Relaxed structures: Pnma PbBr2(100) on Pm-3m BaSnO3(100)

2 cells of PbBr2(100) on 5 of BaSnO3(100), with [001] along [012]; the film is strained by −2.6% and −3.7% in the plane and +4.0% along its normal. The learned potential PET-MAD placed the film on the substrate, for up to three pairs of terminations. DFT then relaxed up to 6 Å on each side of the interface, with the rest of the substrate held and the rest of the film rigid, and the same atoms of each slab alone.

The interface (25 Ba, 40 Br, 75 O, 20 Pb and 25 Sn atoms), relaxed in r2SCAN+rVV10:
185
Lattice="4.1233 8.2465 0 -8.2465 4.1233 0 0 0 57.6" pbc="T T F"
O -2.065 2.06 7.175
O -6.188 6.183 7.175
O -2.065 6.183 7.175
O 2.059 6.183 7.175
O -2.065 10.307 7.175
Ba -8.245 4.122 7.299
Ba -4.122 4.122 7.299
Ba 0.001 4.122 7.299
Ba -4.122 8.245 7.299
Ba 0.001 8.245 7.299
Sn -2.063 2.059 9.214
O 0 2.06 9.235
O -6.184 4.122 9.235
O -2.061 4.122 9.235
Sn -6.186 6.183 9.214
O -4.123 6.183 9.235
Sn -2.063 6.183 9.214
O 0 6.183 9.235
Sn 2.061 6.183 9.214
O -6.184 8.245 9.235
O -2.061 8.245 9.235
O 2.062 8.245 9.235
O -4.123 10.307 9.235
Sn -2.063 10.306 9.214
O 0 10.307 9.235
O -2.063 2.062 11.284
Ba -4.126 4.12 11.313
Ba -0.003 4.12 11.313
O -6.186 6.185 11.284
O -2.063 6.185 11.284
O 2.061 6.185 11.284
Ba -4.126 8.244 11.313
Ba -0.002 8.244 11.313
Ba 4.121 8.244 11.313
O -2.063 10.309 11.284
O -4.123 2.062 13.348
Sn -2.062 2.062 13.348
O 0 2.062 13.348
O -6.185 4.123 13.348
O -2.062 4.123 13.348
O 2.062 4.123 13.348
Sn -6.185 6.185 13.348
O -4.123 6.185 13.348
Sn -2.062 6.185 13.348
O 0 6.185 13.348
Sn 2.062 6.185 13.348
O -2.062 8.247 13.348
O 2.062 8.246 13.348
O -4.123 10.308 13.348
Sn -2.062 10.308 13.348
Ba 0 0 15.409
O -2.062 2.062 15.409
Ba -4.123 4.123 15.409
Ba 0 4.123 15.409
O -6.185 6.185 15.409
O -2.062 6.185 15.409
O 2.062 6.185 15.409
Ba -4.123 8.246 15.409
Ba 0 8.246 15.409
O -2.062 10.308 15.409
O -4.123 2.062 17.471
Sn -2.062 2.062 17.471
O 0 2.062 17.471
O -6.185 4.123 17.471
O -2.062 4.123 17.471
O 2.062 4.123 17.471
Sn -6.185 6.185 17.471
O -4.123 6.185 17.471
Sn -2.062 6.185 17.471
O 0 6.185 17.471
Sn 2.062 6.185 17.471
O -2.062 8.247 17.471
O 2.062 8.246 17.471
O -4.123 10.308 17.471
Sn -2.062 10.308 17.471
Ba 0 0 19.532
O -2.062 2.062 19.532
Ba -4.123 4.123 19.532
Ba 0 4.123 19.532
O -6.185 6.185 19.532
O -2.062 6.185 19.532
O 2.062 6.185 19.532
Ba -4.123 8.246 19.532
Ba 0 8.246 19.532
O -2.062 10.308 19.532
O 0.006 2.043 21.56
Sn -2.059 2.065 21.57
O -6.166 4.127 21.624
O -2.055 4.131 21.553
O 2.06 4.127 21.567
Sn -6.188 6.19 21.599
O -4.128 6.182 21.611
Sn -2.063 6.18 21.594
O -0.001 6.187 21.594
Sn 2.059 6.186 21.595
O -2.074 8.234 21.579
O 2.045 8.245 21.615
O -4.127 10.329 21.584
Sn -2.06 10.303 21.594
O 0.001 10.303 21.599
O -1.992 2.164 23.593
Ba 0.019 4.133 23.637
O -2.084 10.23 23.638
Ba -4.112 12.351 23.634
Ba -4.119 4.138 23.652
O 2.057 6.115 23.673
O -2.042 6.151 23.68
O -6.238 6.281 23.686
Ba -4.125 8.249 23.653
Ba -0.039 8.235 23.659
O -6.212 4.092 25.414
O -4.097 2.065 25.527
O 2.073 8.295 25.473
Sn -2.096 2.055 25.589
O 0.011 6.011 25.732
Sn -6.186 6.073 25.742
Sn -2.066 6.19 25.744
O -4.127 6.316 25.674
Sn 2.071 6.286 25.724
O -2.13 8.252 25.712
O -4.133 10.154 25.696
Sn -2.018 10.329 25.703
O -0.048 2.193 25.814
O -1.986 4.095 25.823
O 2.009 4.115 25.962
Pb 0.058 4.107 27.458
Pb -4.138 8.295 27.506
Br -6.128 5.957 28.341
Br -2.082 10.521 28.32
Br -2.012 6.245 28.414
Br 2.043 6.483 28.354
Br -3.791 3.437 30.729
Br -4.002 8.016 30.771
Br 0.567 4.219 30.95
Pb -1.189 9.035 30.915
Br -0.158 0.331 30.96
Pb 2.738 6.027 32.309
Pb -1.409 2.767 32.568
Pb -5.714 4.895 32.611
Br 0.853 8.334 32.898
Br -2.542 10.36 33.113
Br -0.421 5.063 34.316
Br -4.544 7.125 34.316
Br 0.277 1.339 34.674
Br -3.846 3.4 34.674
Br 2.72 6.191 35.665
Br -1.404 8.253 35.665
Pb 1.362 3.475 36.419
Pb -2.761 5.537 36.419
Pb 1.368 8.627 36.732
Pb -2.755 10.689 36.732
Br -1.405 3.103 37.49
Br -5.528 5.164 37.49
Br 0.277 6.492 38.479
Br -3.847 8.554 38.479
Br 3.701 8.156 38.838
Br -0.422 10.217 38.838
Br 1.263 3.301 39.829
Br -2.86 5.363 39.829
Pb 2.615 6.022 40.581
Pb -1.508 8.083 40.581
Pb -1.507 2.928 40.897
Pb -5.63 4.989 40.897
Br 1.26 8.454 41.654
Br -2.863 10.515 41.654
Br -0.421 5.063 42.646
Br -4.544 7.125 42.646
Br 0.277 1.339 43.004
Br -3.846 3.4 43.004
Br 2.728 6.224 44.003
Br -1.395 8.286 44.003
Pb 1.347 3.441 44.705
Pb -2.776 5.502 44.705
Pb 1.35 8.614 45.178
Pb -2.773 10.676 45.178
Br -1.377 3.153 45.99
Br -5.5 5.215 45.99
Br 0.195 6.31 46.716
Br -3.929 8.372 46.716
Br 3.643 8.054 47.293
Br -0.48 10.116 47.293
Pb 2.599 5.955 48.816
Pb -1.525 8.017 48.816
Br 0.948 7.812 50.365
Br -3.175 9.874 50.365

The strained slab of Pnma PbBr2(100) alone (40 Br and 20 Pb atoms), relaxed in r2SCAN+rVV10:
60
Lattice="4.1233 8.2465 0 -8.2465 4.1233 0 0 0 38.4" pbc="T T F"
Br 2.995 6.771 7.498
Br -1.128 8.834 7.502
Pb 1.339 8.635 9.045
Pb -2.787 10.698 9.045
Br 0.302 6.536 10.573
Br -3.822 8.595 10.572
Br 3.752 8.277 11.143
Br -0.373 10.335 11.141
Br 1.199 3.187 11.87
Br -2.923 5.252 11.869
Pb 2.593 5.972 12.681
Pb -1.53 8.033 12.681
Pb -1.528 2.903 13.153
Pb -5.651 4.965 13.153
Br 1.215 8.36 13.859
Br -2.909 10.422 13.857
Br -0.455 5.005 14.853
Br -4.578 7.067 14.853
Br 0.243 1.281 15.211
Br -3.88 3.342 15.211
Br 2.686 6.134 16.201
Br -1.437 8.195 16.201
Pb 1.329 3.418 16.956
Pb -2.794 5.479 16.956
Pb 1.335 8.57 17.269
Pb -2.789 10.631 17.269
Br -1.438 3.045 18.027
Br -5.562 5.106 18.027
Br 0.243 6.434 19.016
Br -3.88 8.496 19.016
Br 3.668 8.098 19.375
Br -0.455 10.16 19.375
Br 1.23 3.244 20.366
Br -2.894 5.305 20.366
Pb 2.581 5.964 21.118
Pb -1.542 8.026 21.118
Pb -1.54 2.87 21.434
Pb -5.663 4.932 21.434
Br 1.227 8.396 22.191
Br -2.896 10.458 22.191
Br -0.455 5.005 23.183
Br -4.578 7.067 23.183
Br 0.243 1.281 23.541
Br -3.88 3.342 23.541
Br 2.695 6.166 24.54
Br -1.429 8.228 24.54
Pb 1.314 3.383 25.242
Pb -2.81 5.444 25.242
Pb 1.316 8.556 25.715
Pb -2.807 10.618 25.715
Br -1.41 3.095 26.527
Br -5.534 5.157 26.527
Br 0.161 6.252 27.253
Br -3.962 8.314 27.253
Br 3.61 7.996 27.83
Br -0.514 10.058 27.83
Pb 2.565 5.897 29.353
Pb -1.558 7.959 29.353
Br 0.915 7.754 30.902
Br -3.208 9.816 30.902

The interface (25 Ba, 40 Br, 75 O, 20 Pb and 25 Sn atoms), relaxed in r2SCAN+rVV10:
185
Lattice="4.1233 8.2465 0 -8.2465 4.1233 0 0 0 56" pbc="T T F"
Sn -2.063 2.06 6.904
O -0.001 2.059 6.886
O -6.182 4.122 6.886
O -2.059 4.122 6.886
Sn -6.187 6.184 6.904
O -4.124 6.182 6.886
Sn -2.063 6.184 6.904
O -0.001 6.182 6.886
Sn 2.06 6.184 6.904
O -6.182 8.245 6.886
O -2.059 8.245 6.886
O 2.064 8.245 6.886
O -4.124 10.306 6.886
Sn -2.063 10.307 6.904
O -0.001 10.306 6.886
O -2.062 2.061 8.931
Ba -4.125 4.12 8.877
Ba -0.002 4.12 8.877
O -6.185 6.184 8.931
O -2.062 6.184 8.931
O 2.062 6.184 8.931
Ba -4.125 8.243 8.877
Ba -0.002 8.243 8.877
Ba 4.122 8.243 8.877
O -2.062 10.307 8.931
O -4.123 2.061 10.987
Sn -2.061 2.06 10.992
O 0.001 2.061 10.987
O -6.183 4.122 10.987
O -2.059 4.122 10.987
Sn -6.184 6.183 10.992
O -4.123 6.184 10.987
Sn -2.061 6.183 10.992
O 0.001 6.184 10.987
Sn 2.062 6.183 10.992
O -6.183 8.245 10.987
O -2.059 8.245 10.987
O 2.064 8.245 10.987
O -4.122 10.308 10.987
Sn -2.061 10.306 10.992
Ba 0 0 13.047
O -2.062 2.062 13.047
Ba -4.123 4.123 13.047
Ba 0 4.123 13.047
O -6.185 6.185 13.047
O -2.062 6.185 13.047
O 2.062 6.185 13.047
Ba -4.123 8.246 13.047
Ba 0 8.246 13.047
O -2.062 10.308 13.047
O -4.123 2.062 15.109
Sn -2.062 2.062 15.109
O 0 2.062 15.109
O -6.185 4.123 15.109
O -2.062 4.123 15.109
O 2.062 4.123 15.109
Sn -6.185 6.185 15.109
O -4.123 6.185 15.109
Sn -2.062 6.185 15.109
O 0 6.185 15.109
Sn 2.062 6.185 15.109
O -2.062 8.247 15.109
O 2.062 8.246 15.109
O -4.123 10.308 15.109
Sn -2.062 10.308 15.109
Ba 0 0 17.17
O -2.062 2.062 17.17
Ba -4.123 4.123 17.17
Ba 0 4.123 17.17
O -6.185 6.185 17.17
O -2.062 6.185 17.17
O 2.062 6.185 17.17
Ba -4.123 8.246 17.17
Ba 0 8.246 17.17
O -2.062 10.308 17.17
O -4.123 2.062 19.232
Sn -2.062 2.062 19.232
O 0 2.062 19.232
O -6.185 4.123 19.232
O -2.062 4.123 19.232
O 2.062 4.123 19.232
Sn -6.185 6.185 19.232
O -4.123 6.185 19.232
Sn -2.062 6.185 19.232
O 0 6.185 19.232
Sn 2.062 6.185 19.232
O -2.062 8.247 19.232
O 2.062 8.246 19.232
O -4.123 10.308 19.232
Sn -2.062 10.308 19.232
O -2.067 2.065 21.294
Ba -4.124 4.123 21.273
Ba -0.003 4.124 21.276
O -6.189 6.186 21.289
O -2.058 6.184 21.293
O 2.058 6.185 21.291
Ba -4.123 8.249 21.271
Ba -0.001 8.248 21.275
Ba 4.121 8.246 21.274
O -2.059 10.308 21.292
O -0.006 2.056 23.34
O -6.188 4.125 23.336
O 2.053 4.126 23.337
O -4.125 6.191 23.325
O -0.004 6.187 23.348
O 2.052 8.246 23.337
O -2.056 8.253 23.344
O -4.123 10.313 23.332
O -4.127 2.065 23.35
Sn -2.067 2.059 23.375
O -2.063 4.121 23.354
Sn -6.19 6.188 23.363
Sn -2.062 6.187 23.37
Sn 2.057 6.186 23.369
Sn -2.061 10.314 23.373
Ba -4.129 4.149 25.277
Ba -0.01 4.107 25.302
Ba -0.009 8.236 25.299
Ba 4.116 8.248 25.282
Ba -4.126 8.26 25.256
O -2.058 2.04 25.415
O -6.183 6.185 25.394
O -2.071 6.193 25.405
O 2.069 6.194 25.406
O -2.068 10.319 25.419
Br 0.054 5.822 28.414
Br 0.471 1.813 28.453
Br -4.309 7.311 28.504
Br -3.311 3.594 28.624
Pb -1.777 1.263 30.091
Pb 1.77 4.179 30.133
Pb -2.263 6.131 30.128
Br -4.828 10.896 30.112
Pb -5.893 3.383 30.177
Br -0.982 8.93 30.32
Br 0.57 1.86 32.082
Br -3.545 3.914 32.157
Br -0.058 5.618 32.492
Br -4.225 7.665 32.478
Br -2.58 10.932 33.226
Br 1.559 8.845 33.256
Pb -1.18 3.411 34.149
Pb -5.303 5.473 34.149
Pb 2.945 6.502 34.466
Pb -1.178 8.564 34.466
Br 1.589 3.782 35.222
Br -2.534 5.843 35.222
Br -0.092 0.391 36.215
Br -4.216 2.453 36.215
Br 0.606 6.975 36.573
Br -3.518 9.036 36.573
Br -1.075 3.581 37.563
Br -5.198 5.643 37.563
Pb 1.691 9.112 38.317
Pb -2.432 11.173 38.317
Pb 1.697 3.955 38.63
Pb -2.427 6.017 38.63
Br 3.047 6.677 39.389
Br -1.076 8.739 39.389
Br 0.605 1.82 40.378
Br -3.518 3.882 40.378
Br -0.093 5.545 40.736
Br -4.216 7.607 40.736
Br 1.592 8.937 41.728
Br -2.531 10.999 41.728
Pb -1.18 3.411 42.48
Pb -5.303 5.473 42.48
Pb 2.945 6.502 42.796
Pb -1.178 8.564 42.796
Br 1.588 3.785 43.603
Br -2.535 5.847 43.603
Br -0.036 0.532 44.365
Br -4.159 2.593 44.365
Br 0.645 7.043 44.969
Br -3.478 9.105 44.969
Br -0.997 3.767 46.313
Br -5.12 5.829 46.313
Pb -2.3 1.152 46.432
Pb -6.423 3.214 46.432
Pb 2.009 4.665 47.206
Pb -2.114 6.727 47.206
Br 3.38 7.366 48.005
Br -0.744 9.428 48.005
Br 0.044 5.851 49.03
Br -4.08 7.913 49.03

The strained slab of Pnma PbBr2(100) alone (40 Br and 20 Pb atoms), relaxed in r2SCAN+rVV10:
60
Lattice="4.1233 8.2465 0 -8.2465 4.1233 0 0 0 34.56" pbc="T T F"
Br -0.033 5.62 6.917
Br -4.159 7.667 6.922
Br 0.613 1.607 7.123
Br -3.495 3.652 7.133
Pb 1.795 4.126 8.613
Pb -2.325 6.186 8.613
Pb -1.734 1.264 8.795
Pb -5.858 3.321 8.802
Br 3.27 6.795 8.967
Br -0.862 8.856 8.986
Br 0.586 1.859 10.728
Br -3.534 3.927 10.727
Br -0.09 5.588 11.046
Br -4.213 7.647 11.044
Br 1.575 8.867 11.88
Br -2.553 10.931 11.877
Pb -1.16 3.432 12.762
Pb -5.284 5.493 12.762
Pb 2.965 6.523 13.079
Pb -1.159 8.584 13.079
Br 1.609 3.802 13.835
Br -2.515 5.864 13.835
Br -0.073 0.412 14.828
Br -4.196 2.473 14.828
Br 0.625 6.995 15.185
Br -3.498 9.057 15.185
Br -1.056 3.602 16.176
Br -5.179 5.663 16.176
Pb 1.711 9.132 16.93
Pb -2.413 11.194 16.93
Pb 1.716 3.976 17.243
Pb -2.407 6.037 17.243
Br 3.067 6.698 18.001
Br -1.057 8.759 18.001
Br 0.625 1.841 18.991
Br -3.498 3.902 18.991
Br -0.074 5.566 19.349
Br -4.197 7.628 19.349
Br 1.611 8.958 20.341
Br -2.512 11.02 20.341
Pb -1.16 3.432 21.092
Pb -5.284 5.493 21.092
Pb 2.965 6.523 21.409
Pb -1.159 8.584 21.409
Br 1.607 3.806 22.216
Br -2.516 5.867 22.216
Br -0.016 0.552 22.978
Br -4.14 2.614 22.978
Br 0.664 7.064 23.582
Br -3.459 9.126 23.582
Br -0.977 3.788 24.925
Br -5.101 5.849 24.925
Pb -2.281 1.173 25.044
Pb -6.404 3.234 25.044
Pb 2.029 4.686 25.819
Pb -2.095 6.747 25.819
Br 3.399 7.387 26.617
Br -0.724 9.449 26.617
Br 0.063 5.872 27.643
Br -4.06 7.934 27.643

The interface (25 Ba, 40 Br, 75 O, 20 Pb and 25 Sn atoms), relaxed in r2SCAN+rVV10:
185
Lattice="4.1233 8.2465 0 -8.2465 4.1233 0 0 0 60.48" pbc="T T F"
Sn -2.063 2.06 7.833
O -0.001 2.059 7.814
O -6.182 4.122 7.814
O -2.059 4.122 7.814
Sn -6.187 6.184 7.833
O -4.124 6.182 7.814
Sn -2.063 6.184 7.833
O -0.001 6.182 7.814
Sn 2.06 6.184 7.833
O -6.182 8.245 7.814
O -2.059 8.245 7.814
O 2.064 8.245 7.814
O -4.124 10.306 7.814
Sn -2.063 10.307 7.833
O -0.001 10.306 7.814
Ba -4.125 4.12 9.805
Ba -0.002 4.12 9.805
Ba -4.125 8.243 9.805
Ba -0.002 8.243 9.805
Ba 4.122 8.243 9.805
O -2.062 2.061 9.859
O -6.185 6.184 9.859
O -2.062 6.184 9.859
O 2.062 6.184 9.859
O -2.062 10.307 9.859
O -4.123 2.061 11.915
Sn -2.061 2.06 11.921
O 0.001 2.061 11.915
O -6.183 4.122 11.916
O -2.059 4.122 11.916
Sn -6.184 6.183 11.921
O -4.123 6.184 11.915
Sn -2.061 6.183 11.921
O 0.001 6.184 11.915
Sn 2.062 6.183 11.921
O -6.183 8.245 11.916
O -2.059 8.245 11.916
O 2.064 8.245 11.916
O -4.122 10.308 11.915
Sn -2.061 10.306 11.921
Ba 0 0 13.975
O -2.062 2.062 13.975
Ba -4.123 4.123 13.975
Ba 0 4.123 13.975
O -6.185 6.185 13.975
O -2.062 6.185 13.975
O 2.062 6.185 13.975
Ba -4.123 8.246 13.975
Ba 0 8.246 13.975
O -2.062 10.308 13.975
O -4.123 2.062 16.037
Sn -2.062 2.062 16.037
O 0 2.062 16.037
O -6.185 4.123 16.037
O -2.062 4.123 16.037
O 2.062 4.123 16.037
Sn -6.185 6.185 16.037
O -4.123 6.185 16.037
Sn -2.062 6.185 16.037
O 0 6.185 16.037
Sn 2.062 6.185 16.037
O -2.062 8.247 16.037
O 2.062 8.246 16.037
O -4.123 10.308 16.037
Sn -2.062 10.308 16.037
Ba 0 0 18.099
O -2.062 2.062 18.099
Ba -4.123 4.123 18.099
Ba 0 4.123 18.099
O -6.185 6.185 18.099
O -2.062 6.185 18.099
O 2.062 6.185 18.099
Ba -4.123 8.246 18.099
Ba 0 8.246 18.099
O -2.062 10.308 18.099
O -4.123 2.062 20.16
Sn -2.062 2.062 20.16
O 0 2.062 20.16
O -6.185 4.123 20.16
O -2.062 4.123 20.16
O 2.062 4.123 20.16
Sn -6.185 6.185 20.16
O -4.123 6.185 20.16
Sn -2.062 6.185 20.16
O 0 6.185 20.16
Sn 2.062 6.185 20.16
O -2.062 8.247 20.16
O 2.062 8.246 20.16
O -4.123 10.308 20.16
Sn -2.062 10.308 20.16
Ba -0.001 0 22.204
O -2.055 2.06 22.219
Ba -4.123 4.126 22.2
Ba 0.001 4.125 22.203
O -6.186 6.184 22.222
O -2.061 6.185 22.22
O 2.057 6.186 22.221
Ba -4.125 8.245 22.201
Ba -0.001 8.244 22.202
O -2.066 10.31 22.218
Sn -2.064 2.062 24.294
O 0.001 2.061 24.284
O -6.19 4.127 24.274
O -2.053 4.125 24.261
O 2.058 4.123 24.27
Sn -6.184 6.186 24.305
O -4.122 6.19 24.269
Sn -2.058 6.184 24.304
O 0.001 6.19 24.275
Sn 2.06 6.186 24.303
O -2.062 8.243 24.267
O 2.064 8.247 24.275
O -4.126 10.304 24.261
Sn -2.064 10.307 24.293
O -0.004 10.305 24.251
Ba -4.127 4.119 26.191
Ba 0.001 4.109 26.211
Ba -4.116 8.255 26.199
Ba 0.002 8.262 26.215
Ba -4.123 12.364 26.226
O -2.09 2.069 26.326
O -2.058 6.183 26.348
O 2.069 6.18 26.34
O -2.071 10.295 26.323
O -6.179 6.2 26.35
Br -0.493 1.938 29.3
Br -4.796 3.746 29.531
Pb -2.188 3.875 30.827
Pb -6.279 5.974 30.76
Br -3.132 1.773 32.385
Br -7.3 3.923 32.377
Br 0.277 3.564 32.852
Br -3.785 5.602 32.873
Br 1.884 6.74 33.611
Br -2.246 8.818 33.6
Pb -0.854 1.246 34.464
Pb -4.977 3.324 34.466
Pb -0.856 6.454 34.874
Pb -4.968 8.525 34.876
Br -2.22 3.684 35.596
Br -6.332 5.749 35.582
Br 0.235 8.578 36.569
Br -3.889 10.64 36.569
Br 0.933 4.853 36.927
Br -3.191 6.915 36.927
Br -0.748 1.46 37.918
Br -4.871 3.521 37.918
Pb 2.018 6.99 38.672
Pb -2.105 9.052 38.672
Pb -2.099 3.896 38.985
Pb -6.223 5.957 38.985
Br -0.749 6.617 39.743
Br -4.873 8.679 39.743
Br -3.191 1.76 40.733
Br -7.314 3.822 40.733
Br 0.234 3.424 41.091
Br -3.889 5.486 41.091
Br 1.919 6.816 42.083
Br -2.204 8.878 42.083
Pb -0.853 1.29 42.834
Pb -4.976 3.352 42.834
Pb -0.851 6.442 43.151
Pb -4.974 8.504 43.151
Br -2.207 3.722 43.907
Br -6.33 5.784 43.907
Br 0.235 8.578 44.9
Br -3.889 10.64 44.9
Br 0.933 4.853 45.257
Br -3.191 6.915 45.257
Br -0.739 1.492 46.256
Br -4.863 3.554 46.256
Pb 2.003 6.955 46.958
Pb -2.12 9.017 46.958
Pb -2.118 3.882 47.432
Pb -6.241 5.944 47.432
Br -0.721 6.668 48.244
Br -4.844 8.73 48.244
Br 0.85 9.825 48.97
Br -3.273 11.886 48.97
Br 0.175 3.322 49.546
Br -3.948 5.384 49.546
Pb -0.869 1.223 51.07
Pb -4.992 3.285 51.07
Br -2.519 3.08 52.618
Br -6.643 5.142 52.618
